Relaxed surfaces of Fe2C (Pnnm)

Miller indices refer to the conventional cell with roughly a = 4.7 Å, b = 4.3 Å, c = 2.8 Å. A slab's termination, or an adsorbate's site, needn't be the most stable one. Unless it was free, the lattice is the bulk crystal's, which may come from another functional.

A (011) slab (8 C and 16 Fe atoms, net moment 29.7 μB), relaxed in RPBE:
24
Lattice="4.7769 0 0 0 5.1452 0 0 0 22.4316" pbc="T T F"
Fe 1.624 0.921 7.344
Fe 0.764 3.493 7.344
C 4.673 0.042 7.531
C 2.493 2.614 7.531
Fe 4.01 1.646 8.255
Fe 3.155 4.218 8.255
Fe 1.621 2.475 9.436
Fe 0.768 5.048 9.436
C 4.748 1.567 10.021
C 2.417 4.14 10.021
Fe 3.14 0.659 10.643
Fe 4.025 3.231 10.643
Fe 0.751 1.456 11.789
Fe 1.637 4.029 11.789
C 2.36 0.548 12.411
C 0.029 3.12 12.411
Fe 3.156 2.212 12.996
Fe 4.009 4.785 12.996
Fe 1.622 0.469 14.177
Fe 0.767 3.042 14.177
C 2.284 2.073 14.9
C 0.104 4.646 14.9
Fe 4.013 1.194 15.087
Fe 3.153 3.767 15.087

A (011) slab with H added as an adsorbate (16 C, 32 Fe and 1 H atoms, net moment 59.3 μB), relaxed in RPBE with the first 24 atoms held:
49
Lattice="4.7769 5.1452 0 -4.7769 5.1452 0 0 0 22.4316" pbc="T T F"
Fe 0.764 3.493 6.094
Fe -3.153 6.066 6.094
Fe 1.624 6.066 6.094
Fe 0.764 8.639 6.094
C -2.284 2.614 6.281
C -0.104 5.187 6.281
C 4.673 5.187 6.281
C -2.284 7.759 6.281
Fe -0.767 1.646 7.005
Fe -1.622 4.218 7.005
Fe 3.155 4.218 7.005
Fe -0.767 6.791 7.005
Fe 1.621 2.475 8.186
Fe -4.009 5.048 8.186
Fe 0.768 5.048 8.186
Fe 1.621 7.621 8.186
C -0.029 1.567 8.771
C -2.36 4.14 8.771
C 2.417 4.14 8.771
C -0.029 6.712 8.771
Fe -0.751 3.231 9.393
Fe -1.637 5.804 9.393
Fe 3.14 5.804 9.393
Fe -0.751 8.377 9.393
Fe 0.755 1.449 10.543
Fe 1.638 4.024 10.533
Fe 0.743 6.61 10.543
Fe -3.14 4.027 10.552
C 0.036 3.111 11.158
C -2.405 5.683 11.158
C 2.338 5.701 11.15
C 0.034 8.268 11.19
Fe -1.624 2.217 11.731
Fe -0.752 4.773 11.745
Fe 3.991 4.798 11.679
Fe -1.61 7.337 11.74
Fe 0.8 3.02 12.919
Fe -3.158 5.585 12.949
Fe 1.65 5.6 12.931
Fe 0.8 8.182 12.968
C 0.128 4.627 13.639
C -2.445 7.226 13.621
C 2.348 7.188 13.636
Fe -0.695 1.095 13.759
Fe -1.59 3.739 13.826
Fe 3.243 3.776 13.779
Fe -0.741 6.322 13.826
C 0.315 9.7 14.169
H 0.519 9.622 15.261

A (011) slab (16 C and 32 Fe atoms, net moment 59.2 μB), relaxed in RPBE with the first 24 atoms held:
48
Lattice="4.7769 5.1452 0 -4.7769 5.1452 0 0 0 22.4316" pbc="T T F"
Fe 0.764 3.493 6.094
Fe -3.153 6.066 6.094
Fe 1.624 6.066 6.094
Fe 0.764 8.639 6.094
C -2.284 2.614 6.281
C -0.104 5.187 6.281
C 4.673 5.187 6.281
C -2.284 7.759 6.281
Fe -0.767 1.646 7.005
Fe -1.622 4.218 7.005
Fe 3.155 4.218 7.005
Fe -0.767 6.791 7.005
Fe 1.621 2.475 8.186
Fe -4.009 5.048 8.186
Fe 0.768 5.048 8.186
Fe 1.621 7.621 8.186
C -0.029 1.567 8.771
C -2.36 4.14 8.771
C 2.417 4.14 8.771
C -0.029 6.712 8.771
Fe -0.751 3.231 9.393
Fe -1.637 5.804 9.393
Fe 3.14 5.804 9.393
Fe -0.751 8.377 9.393
Fe 0.753 1.455 10.539
Fe -3.137 4.027 10.54
Fe 1.639 4.028 10.539
Fe 0.753 6.6 10.539
C 0.031 3.119 11.161
C -2.414 5.692 11.161
C 2.363 5.692 11.161
C 0.031 8.264 11.161
Fe -1.618 2.209 11.747
Fe -0.763 4.783 11.746
Fe 4.013 4.783 11.748
Fe -1.618 7.355 11.747
Fe 0.77 3.038 12.927
Fe -3.149 5.61 12.928
Fe 1.628 5.61 12.928
Fe 0.77 8.183 12.928
C 0.109 4.642 13.65
C -2.487 7.214 13.65
C 2.29 7.214 13.651
C 0.107 9.788 13.651
Fe -0.757 1.19 13.841
Fe -1.619 3.762 13.841
Fe 3.158 3.762 13.842
Fe -0.758 6.335 13.84
